Relaxed structures: Hg0.625Zn0.3125Mg0.0625Te/CdTe on CdSe0.125Te0.875(001)

Each layer is strained to the substrate's lattice, and an alloy is one quasirandom cell.

Bulk Hg0.625Zn0.3125Mg0.0625Te, strained in its (001) plane (Hg0.625Zn0.3125Mg0.0625Te), relaxed in r2SCAN+rVV10:
{"group": "Pm", "cell": {"a": 9.158, "b": 9.158, "c": 12.523, "beta": 90.0}, "sites": [["Hg", "1a", 0.2583, 0, 0.3064], ["Hg", "1b", 0.2523, 0.5, 0.8175], ["Hg", "1b", 0.2574, 0.5, 0.3077], ["Hg", "1b", 0.7419, 0.5, 0.3077], ["Hg", "2c", 0.503, 0.2467, 0.5655], ["Hg", "2c", 0.9954, 0.2476, 0.5662], ["Hg", "2c", 0.9977, 0.2465, 0.0588], ["Mg", "1a", 0.7496, 0, 0.8185], ["Te", "1a", 0.0103, 0, 0.7029], ["Te", "1a", 0.4927, 0, 0.6995], ["Te", "1a", 0.5138, 0, 0.1766], ["Te", "1a", 0.9883, 0, 0.1932], ["Te", "1b", 0.0006, 0.5, 0.1849], ["Te", "1b", 0.4982, 0.5, 0.1684], ["Te", "1b", 0.5124, 0.5, 0.6933], ["Te", "1b", 0.9868, 0.5, 0.6982], ["Te", "2c", 0.2501, 0.2505, 0.4384], ["Te", "2c", 0.2611, 0.2372, 0.9398], ["Te", "2c", 0.7382, 0.2591, 0.9349], ["Te", "2c", 0.7482, 0.2375, 0.4294], ["Zn", "1a", 0.2541, 0, 0.8175], ["Zn", "1a", 0.7447, 0, 0.3075], ["Zn", "1b", 0.7463, 0.5, 0.8172], ["Zn", "2c", 0.5027, 0.2474, 0.0584]]}

Bulk CdTe, strained in its (001) plane (CdTe), relaxed in r2SCAN+rVV10:
{"group": "I-4m2", "cell": {"a": 4.579, "c": 6.598}, "sites": [["Cd", "2a", 0, 0, 0], ["Te", "2d", 0, 0.5, 0.75]]}

A superlattice of the two layers (24 Cd, 15 Hg, 1 Mg, 48 Te and 8 Zn atoms), relaxed in r2SCAN:
96
Lattice="9.1585 0 0 0 9.1585 0 0 0 38.5776" pbc="T T T"
Zn 4.607 4.608 0.719
Zn 9.13 4.608 0.719
Hg 4.614 9.143 0.705
Hg 9.124 9.143 0.705
Te 2.29 4.597 2.092
Te 6.869 4.694 2.197
Te 2.29 0.005 2.286
Te 6.869 9.071 2.39
Hg 2.29 2.368 3.821
Hg 6.869 2.37 3.837
Zn 6.869 6.834 3.817
Hg 2.29 6.815 3.851
Te 4.702 6.858 5.363
Te 9.036 6.859 5.363
Te 0.013 2.296 5.474
Te 4.567 2.296 5.474
Hg 4.61 4.611 7.071
Hg 9.129 4.611 7.071
Hg 4.601 9.121 7.08
Hg 9.137 9.121 7.08
Te 2.29 4.7 8.675
Te 2.29 9.04 8.735
Te 6.869 0.102 8.792
Te 6.869 4.513 8.753
Hg 2.29 2.315 10.23
Zn 6.869 2.329 10.242
Zn 2.29 6.838 10.231
Mg 6.869 6.868 10.225
Te 0.077 6.765 11.697
Te 4.503 6.765 11.697
Te 4.696 2.388 11.767
Te 9.043 2.388 11.767
Zn 4.604 4.605 13.243
Zn 9.135 4.605 13.243
Hg 4.61 9.134 13.266
Hg 9.128 9.134 13.266
Te 2.29 4.562 14.62
Te 6.869 4.712 14.721
Te 2.29 0.007 14.847
Te 6.869 9.044 14.948
Hg 6.869 2.376 16.337
Hg 2.29 2.368 16.382
Hg 2.29 6.788 16.373
Zn 6.869 6.811 16.385
Te 4.687 6.829 17.911
Te 9.051 6.829 17.911
Te 4.589 2.308 18.016
Te 9.149 2.308 18.016
Cd 4.6 4.602 19.641
Cd 9.138 4.602 19.641
Cd 4.598 9.117 19.581
Cd 9.139 9.117 19.582
Te 2.289 9.129 21.217
Te 2.289 4.594 21.259
Te 6.869 4.578 21.31
Te 6.869 9.142 21.265
Cd 2.289 2.272 22.872
Cd 6.869 2.269 22.922
Cd 2.289 6.872 22.92
Cd 6.868 6.872 22.939
Te 0.013 2.281 24.553
Te 4.565 2.281 24.552
Te 0.005 6.866 24.576
Te 4.573 6.866 24.576
Cd 0.003 0.001 26.214
Cd 4.575 0.001 26.214
Cd 0.003 4.567 26.215
Cd 4.575 4.567 26.215
Te 2.289 4.575 27.873
Te 6.869 4.574 27.867
Te 2.289 9.156 27.862
Te 6.868 9.156 27.857
Cd 2.289 2.28 29.514
Cd 6.869 2.28 29.514
Cd 2.289 6.872 29.516
Cd 6.868 6.872 29.515
Te 0.001 2.267 31.163
Te 4.578 2.268 31.163
Te 0.001 6.887 31.169
Te 4.577 6.887 31.169
Cd 0.006 4.574 32.78
Cd 4.573 4.574 32.78
Cd 0.005 0.002 32.852
Cd 4.573 0.002 32.852
Te 2.289 4.563 34.429
Te 6.869 4.57 34.407
Te 2.289 0.016 34.528
Te 6.868 0.006 34.508
Cd 6.869 2.33 36.117
Cd 2.29 6.829 36.103
Cd 6.869 6.827 36.09
Cd 2.29 2.33 36.162
Te 4.586 6.754 37.742
Te 9.152 6.754 37.742
Te 4.602 2.412 37.797
Te 9.136 2.412 37.797
